Relaxed structures: I41/a BaWO4(001) on Cmcm Sr3Sn2O7(100)

1 cell of BaWO4(001) on 1 of Sr3Sn2O7(100), with [010] along [001]; the film is strained by +3.2% and +1.8% in the plane and −4.0% along its normal. The learned potential PET-MAD placed the film on the substrate, for up to three pairs of terminations. DFT then relaxed up to 6 Å on each side of the interface, with the rest of the substrate held and the rest of the film rigid, and the same atoms of each slab alone.

The interface (6 Ba, 52 O, 8 Sn, 12 Sr and 6 W atoms), relaxed in r2SCAN+rVV10:
84
Lattice="5.7091 0 0 0 5.7909 0 0 0 50.4" pbc="T T F"
O 1.438 1.78 6.618
O 4.27 4.007 6.618
Sr 4.271 1.554 6.838
Sr 1.43 4.234 6.839
O 5.701 0.005 8.362
O 2.845 5.782 8.375
Sn 1.426 1.437 8.616
Sn 4.282 4.35 8.617
O 0.005 2.9 8.926
O 2.86 2.887 8.934
O 1.421 1.052 10.636
Sr 4.281 1.466 10.646
Sr 1.431 4.325 10.645
O 4.282 4.738 10.635
O 0 2.896 12.356
O 2.854 2.896 12.356
Sn 1.427 1.442 12.652
Sn 4.282 4.349 12.652
O 0 0 12.894
O 2.854 0 12.894
Sr 4.282 1.51 14.467
Sr 1.427 4.281 14.467
O 1.427 1.758 14.678
O 4.282 4.033 14.678
O 4.282 1.137 16.85
O 1.427 4.654 16.85
Sr 1.427 1.386 17.062
Sr 4.282 4.405 17.062
O 0 2.896 18.634
O 2.854 2.896 18.634
Sn 4.282 1.453 18.877
Sn 1.427 4.338 18.877
O 0 0 19.172
O 2.854 0 19.172
Sr 1.368 1.448 20.87
O 4.38 1.818 20.899
O 1.419 3.973 20.896
Sr 4.255 4.36 20.89
O 2.722 0.163 22.576
O 5.609 5.66 22.709
Sn 4.304 1.47 22.923
Sn 1.478 4.347 22.922
O 3.076 3.105 23.046
O 0.19 2.757 23.175
Sr 1.588 1.389 24.693
Sr 4.416 4.462 24.679
O 4.073 1.132 24.905
O 1.541 4.597 24.989
O 0.461 1.101 26.905
O 4.371 3.498 26.921
Ba 1.897 4.73 27.636
W 4.934 2.043 27.785
O 3.522 1.118 28.397
O 0.229 2.765 29.064
O 0.322 5.561 29.718
O 3.502 3.992 29.805
Ba 2.041 1.8 30.749
W 4.848 4.702 30.752
O 4.069 0.177 31.751
O 5.699 3.479 31.751
O 1.212 0.177 32.757
O 2.842 3.476 32.759
Ba 4.883 1.826 33.762
W 2.026 4.722 33.751
O 0.788 3.908 34.755
O 3.262 5.537 34.755
O 0.79 1.012 35.787
O 3.265 2.641 35.783
W 2.028 1.827 36.788
Ba 4.882 4.722 36.777
O 2.845 0.584 37.782
O 1.214 3.072 37.782
O 5.697 0.581 38.79
O 4.066 3.072 38.788
W 4.88 1.826 39.779
Ba 2.028 4.723 39.798
O 3.618 1.032 40.77
O 0.429 2.624 40.77
O 3.574 3.862 41.84
O 0.473 5.584 41.837
Ba 2.025 1.828 42.834
W 4.879 4.723 42.756
O 4.047 0.13 43.751
O 0.006 3.529 43.753

The strained slab of I41/a BaWO4(001) alone (6 Ba, 24 O and 6 W atoms), relaxed in r2SCAN+rVV10:
36
Lattice="5.7091 0 0 0 5.7909 0 0 0 30.24" pbc="T T F"
O 0.009 0.668 6.647
O 4.066 3.047 6.647
Ba 2.036 4.751 7.563
W 4.891 1.857 7.655
O 3.589 0.995 8.576
O 0.482 2.718 8.579
O 3.634 3.953 9.613
O 0.438 5.55 9.611
Ba 2.037 1.855 10.602
W 4.892 4.751 10.608
O 4.077 0.205 11.601
O 5.707 3.507 11.601
O 1.22 0.205 12.607
O 2.85 3.505 12.609
Ba 4.891 1.855 13.612
W 2.034 4.75 13.602
O 0.796 3.936 14.605
O 3.27 5.565 14.604
O 0.798 1.04 15.637
O 3.273 2.669 15.633
W 2.036 1.855 16.638
Ba 4.89 4.75 16.627
O 2.853 0.612 17.632
O 1.222 3.101 17.632
O 5.705 0.609 18.64
O 4.074 3.1 18.638
W 4.888 1.854 19.629
Ba 2.036 4.751 19.649
O 3.626 1.061 20.62
O 0.437 2.652 20.62
O 3.582 3.89 21.691
O 0.481 5.612 21.687
W 4.887 4.751 22.606
Ba 2.033 1.857 22.683
O 4.055 0.159 23.602
O 0.014 3.557 23.603
